Relaxed structures: P-3m1 CaMg2Sb2(0001) on Fm-3m Cs2GeF6(111)

7 cells of CaMg2Sb2(0001) on 4 of Cs2GeF6(111), with [41-50] along [10-1]; the film is strained by +1.5% and +1.5% in the plane and −0.9% along its normal. The learned potential PET-MAD placed the film on the substrate, for up to three pairs of terminations. DFT then relaxed up to 6 Å on each side of the interface, with the rest of the substrate held and the rest of the film rigid, and the same atoms of each slab alone.

The interface (21 Ca, 32 Cs, 96 F, 16 Ge, 42 Mg and 42 Sb atoms), relaxed in r2SCAN+rVV10:
249
Lattice="12.4961 0 0 -6.248 10.8219 0 0 0 53.76" pbc="T T F"
Cs 0.001 3.604 6.598
Cs 6.249 3.604 6.598
Cs -3.123 9.015 6.598
Cs 3.125 9.015 6.598
F 1.285 0.745 6.802
F 4.955 0.741 6.803
F 7.533 0.745 6.802
F 11.203 0.741 6.803
F 3.121 3.922 6.802
F 9.369 3.922 6.802
F -1.839 6.156 6.802
F 1.831 6.152 6.803
F 4.409 6.156 6.802
F 8.079 6.152 6.803
F -0.003 9.334 6.802
F 6.245 9.334 6.802
Ge 6.247 0 7.817
Ge 12.495 0 7.817
Ge 3.123 5.411 7.817
Ge 9.371 5.411 7.817
F -0.006 1.473 8.877
F 6.242 1.473 8.877
F -1.85 4.674 8.876
F 1.847 4.672 8.876
F 4.398 4.674 8.876
F 8.095 4.672 8.876
F -3.13 6.884 8.877
F 3.118 6.884 8.877
F -4.974 10.085 8.876
F -1.277 10.083 8.876
F 1.274 10.085 8.876
F 4.971 10.083 8.876
Cs 3.127 1.805 9.156
Cs 9.375 1.805 9.156
Cs 0.003 7.216 9.156
Cs 6.251 7.216 9.156
Cs 0 0 11.711
Cs 6.248 0 11.711
Cs -3.124 5.411 11.711
Cs 3.124 5.411 11.711
F 3.124 0.324 11.94
F 9.372 0.324 11.94
F 1.842 2.544 11.94
F 4.406 2.544 11.94
F 8.09 2.544 11.94
F 10.654 2.544 11.94
F 0 5.735 11.94
F 6.248 5.735 11.94
F -1.282 7.955 11.94
F 1.282 7.955 11.94
F 4.966 7.955 11.94
F 7.53 7.955 11.94
Ge 3.124 1.804 12.986
Ge 9.372 1.804 12.986
Ge 0 7.215 12.986
Ge 6.248 7.215 12.986
F 1.842 1.064 14.033
F 4.406 1.064 14.033
F 8.09 1.064 14.033
F 10.654 1.064 14.033
F 3.124 3.284 14.033
F 9.372 3.284 14.033
F -1.282 6.475 14.033
F 1.282 6.475 14.033
F 4.966 6.475 14.033
F 7.53 6.475 14.033
F 0 8.695 14.033
F 6.248 8.695 14.033
Cs 0 3.607 14.261
Cs 6.248 3.607 14.261
Cs -3.124 9.018 14.261
Cs 3.124 9.018 14.261
Cs 3.124 1.804 16.812
Cs 9.372 1.804 16.812
Cs 0 7.215 16.812
Cs 6.248 7.215 16.812
F 0 2.127 17.041
F 6.248 2.127 17.041
F -1.282 4.347 17.041
F 1.282 4.347 17.041
F 4.966 4.347 17.041
F 7.53 4.347 17.041
F -3.124 7.538 17.041
F 3.124 7.538 17.041
F -4.406 9.758 17.041
F -1.842 9.758 17.041
F 1.842 9.758 17.041
F 4.406 9.758 17.041
Ge 0 3.607 18.088
Ge 6.248 3.607 18.088
Ge -3.124 9.018 18.088
Ge 3.124 9.018 18.088
F -1.282 2.867 19.134
F 1.282 2.867 19.134
F 4.966 2.867 19.134
F 7.53 2.867 19.134
F 0 5.087 19.134
F 6.248 5.087 19.134
F -4.406 8.278 19.134
F -1.842 8.278 19.134
F 1.842 8.278 19.134
F 4.406 8.278 19.134
F -3.124 10.498 19.134
F 3.124 10.498 19.134
Cs 0 0 19.363
Cs 6.248 0 19.363
Cs -3.124 5.411 19.363
Cs 3.124 5.411 19.363
Cs -0.03 3.623 21.915
Cs 6.288 3.656 21.915
Cs -3.091 8.988 21.917
F 9.366 3.946 22.048
F -1.823 6.138 22.046
F 8.121 6.175 22.047
Cs 3.138 9.032 21.954
F 11.255 0.646 22.117
F 4.317 6.197 22.107
F 0.089 9.428 22.115
F 1.289 0.636 22.316
F 5.088 0.806 22.314
F 3.039 4.015 22.316
F 7.541 0.871 22.473
F 1.756 6.107 22.482
F 6.371 9.298 22.484
Ge -3.109 5.42 23.119
Ge 12.425 0.042 23.357
Ge 3.211 5.493 23.352
Ge 0.036 10.746 23.353
Cs 3.141 1.822 24.108
F -1.829 4.652 24.11
F 8.082 4.697 24.109
F -3.082 6.914 24.108
F -0.115 1.621 24.185
F 4.6 4.74 24.18
F -1.309 9.925 24.188
F 3.269 7.009 24.278
F 1.322 9.942 24.279
F 4.84 10.152 24.286
Cs 9.362 1.895 24.525
Cs -0.046 7.168 24.531
Cs 6.354 7.209 24.534
F 6.164 1.239 24.698
F 2.145 4.733 24.706
F -5.118 10.323 24.704
Mg 5.889 1.242 26.827
Mg 2.312 4.499 26.829
Mg -4.97 10.584 26.83
Mg 3.165 9.051 27.362
Sb 3.16 1.836 27.709
Mg 10.343 2.933 27.809
Mg 6.771 5.898 27.836
Mg -1.367 7.511 27.837
Sb 11.206 0.299 27.916
Sb 7.592 3.278 27.926
Sb -0.298 4.952 27.935
Sb 4.056 6.463 27.916
Sb -4.047 8.103 27.93
Sb 0.479 9.577 27.916
Ca 8.439 0.759 29.824
Ca 0.631 2.332 29.756
Ca 4.857 3.781 29.754
Ca 1.469 6.945 29.827
Ca 5.842 8.637 29.826
Ca -2.245 10.224 29.755
Ca -3.079 5.441 29.944
Sb 10.318 2.857 31.6
Sb 6.721 5.957 31.596
Sb -1.292 7.524 31.597
Sb 3.167 9.054 31.648
Sb 5.831 1.322 31.652
Sb 2.282 4.404 31.652
Sb -4.861 10.612 31.652
Mg 11.199 0.293 32.536
Mg 3.166 1.839 32.536
Mg 7.629 3.385 32.536
Mg -0.404 4.931 32.536
Mg 4.059 6.477 32.536
Mg -3.974 8.023 32.536
Mg 0.488 9.569 32.536
Mg 5.845 1.322 34.527
Mg 10.308 2.868 34.527
Mg 2.275 4.414 34.527
Mg 6.738 5.96 34.527
Mg -1.296 7.506 34.527
Mg 3.167 9.052 34.527
Mg -4.866 10.598 34.527
Sb 11.2 0.292 35.436
Sb 3.166 1.838 35.436
Sb 7.629 3.384 35.436
Sb -0.404 4.93 35.436
Sb 4.059 6.476 35.436
Sb -3.974 8.022 35.436
Sb 0.489 9.568 35.436
Ca 8.521 0.808 37.27
Ca 0.488 2.354 37.27
Ca 4.951 3.9 37.27
Ca -3.082 5.446 37.27
Ca 1.381 6.992 37.27
Ca 5.844 8.538 37.27
Ca -2.189 10.084 37.27
Sb 5.844 1.324 39.101
Sb 10.307 2.87 39.101
Sb 2.273 4.416 39.101
Sb 6.736 5.962 39.101
Sb -1.297 7.508 39.101
Sb 3.166 9.054 39.101
Sb -4.867 10.6 39.101
Mg 11.199 0.293 40.009
Mg 3.166 1.839 40.009
Mg 7.629 3.385 40.009
Mg -0.404 4.931 40.009
Mg 4.059 6.477 40.009
Mg -3.974 8.023 40.009
Mg 0.488 9.569 40.009
Mg 5.845 1.322 42
Mg 10.308 2.868 42
Mg 2.275 4.414 42
Mg 6.738 5.96 42
Mg -1.296 7.506 42
Mg 3.167 9.052 42
Mg -4.866 10.598 42
Sb 11.2 0.292 42.909
Sb 3.166 1.838 42.909
Sb 7.629 3.384 42.909
Sb -0.404 4.93 42.909
Sb 4.059 6.476 42.909
Sb -3.974 8.022 42.909
Sb 0.489 9.568 42.909
Ca 8.521 0.812 44.706
Ca 0.488 2.358 44.706
Ca 4.95 3.904 44.706
Ca -3.083 5.45 44.706
Ca 1.38 6.996 44.706
Ca 5.843 8.542 44.706
Ca -2.19 10.088 44.706
Sb 5.84 1.322 46.64
Sb 10.303 2.868 46.64
Sb 2.269 4.414 46.64
Sb 6.732 5.96 46.64
Sb -1.301 7.506 46.64
Sb 3.162 9.052 46.64
Sb -4.871 10.598 46.64
Mg 11.193 0.291 47.193
Mg 3.16 1.837 47.193
Mg 7.623 3.383 47.193
Mg -0.41 4.929 47.193
Mg 4.053 6.475 47.193
Mg -3.98 8.021 47.193
Mg 0.483 9.567 47.193

The strained slab of P-3m1 CaMg2Sb2(0001) alone (21 Ca, 42 Mg and 42 Sb atoms), relaxed in r2SCAN+rVV10:
105
Lattice="12.4961 0 0 -6.248 10.8219 0 0 0 33.6" pbc="T T F"
Mg 5.851 1.335 6.88
Mg 10.313 2.882 6.88
Mg 2.281 4.429 6.879
Mg 6.744 5.975 6.883
Mg -1.29 7.521 6.883
Mg 3.173 9.066 6.88
Mg -4.861 10.612 6.88
Sb 11.207 0.305 7.425
Sb 3.173 1.85 7.425
Sb 7.636 3.397 7.427
Sb -0.396 4.943 7.426
Sb 4.067 6.489 7.426
Sb -3.967 8.036 7.434
Sb 0.496 9.582 7.429
Ca 8.531 0.814 9.361
Ca 0.5 2.361 9.361
Ca 4.962 3.906 9.361
Ca -3.071 5.452 9.364
Ca 1.393 6.998 9.362
Ca 5.855 8.545 9.362
Ca -2.18 10.09 9.361
Sb 5.854 1.328 11.163
Sb 10.317 2.874 11.163
Sb 2.283 4.42 11.163
Sb 6.746 5.966 11.163
Sb -1.287 7.512 11.164
Sb 3.176 9.058 11.164
Sb -4.857 10.604 11.164
Mg 11.208 0.297 12.064
Mg 3.175 1.844 12.064
Mg 7.638 3.39 12.064
Mg -0.395 4.936 12.064
Mg 4.067 6.481 12.064
Mg -3.966 8.027 12.064
Mg 0.497 9.573 12.064
Mg 5.854 1.327 14.055
Mg 10.317 2.873 14.055
Mg 2.283 4.419 14.055
Mg 6.746 5.965 14.055
Mg -1.287 7.511 14.055
Mg 3.176 9.057 14.055
Mg -4.857 10.603 14.055
Sb 11.208 0.297 14.963
Sb 3.175 1.843 14.963
Sb 7.638 3.389 14.963
Sb -0.395 4.935 14.963
Sb 4.068 6.481 14.963
Sb -3.965 8.027 14.963
Sb 0.498 9.573 14.963
Ca 8.53 0.813 16.797
Ca 0.497 2.358 16.797
Ca 4.96 3.905 16.797
Ca -3.073 5.45 16.797
Ca 1.39 6.997 16.797
Ca 5.853 8.543 16.797
Ca -2.181 10.088 16.797
Sb 5.853 1.329 18.629
Sb 10.315 2.875 18.629
Sb 2.282 4.421 18.629
Sb 6.745 5.967 18.629
Sb -1.288 7.513 18.629
Sb 3.175 9.059 18.629
Sb -4.858 10.604 18.629
Mg 11.208 0.297 19.537
Mg 3.175 1.844 19.537
Mg 7.638 3.39 19.537
Mg -0.395 4.936 19.537
Mg 4.067 6.481 19.537
Mg -3.966 8.027 19.537
Mg 0.497 9.573 19.537
Mg 5.854 1.327 21.528
Mg 10.317 2.873 21.528
Mg 2.283 4.419 21.528
Mg 6.746 5.965 21.528
Mg -1.287 7.511 21.528
Mg 3.176 9.057 21.528
Mg -4.857 10.603 21.528
Sb 11.208 0.297 22.437
Sb 3.175 1.843 22.437
Sb 7.638 3.389 22.437
Sb -0.395 4.935 22.437
Sb 4.068 6.481 22.437
Sb -3.965 8.027 22.437
Sb 0.498 9.573 22.437
Ca 8.53 0.816 24.233
Ca 0.496 2.362 24.233
Ca 4.959 3.908 24.233
Ca -3.074 5.454 24.233
Ca 1.389 7 24.233
Ca 5.852 8.546 24.233
Ca -2.181 10.092 24.233
Sb 5.848 1.327 26.167
Sb 10.311 2.873 26.167
Sb 2.278 4.419 26.167
Sb 6.741 5.965 26.167
Sb -1.292 7.511 26.167
Sb 3.171 9.057 26.167
Sb -4.862 10.603 26.167
Mg 11.202 0.296 26.721
Mg 3.169 1.842 26.721
Mg 7.632 3.388 26.721
Mg -0.401 4.934 26.721
Mg 4.062 6.48 26.721
Mg -3.972 8.026 26.721
Mg 0.491 9.572 26.721
